Relaxed crystal structures

GeTe (P63mc), relaxed in r2SCAN+rVV10:
{"group": "P6_3mc", "cell": {"a": 4.008, "c": 16.313}, "sites": [["Te", "2b", "1/3", "2/3", 0], ["Ge", "2a", 0, 0, 0.0908], ["Ge", "2b", "1/3", "2/3", 0.7034], ["Te", "2b", "1/3", "2/3", 0.2943]]}
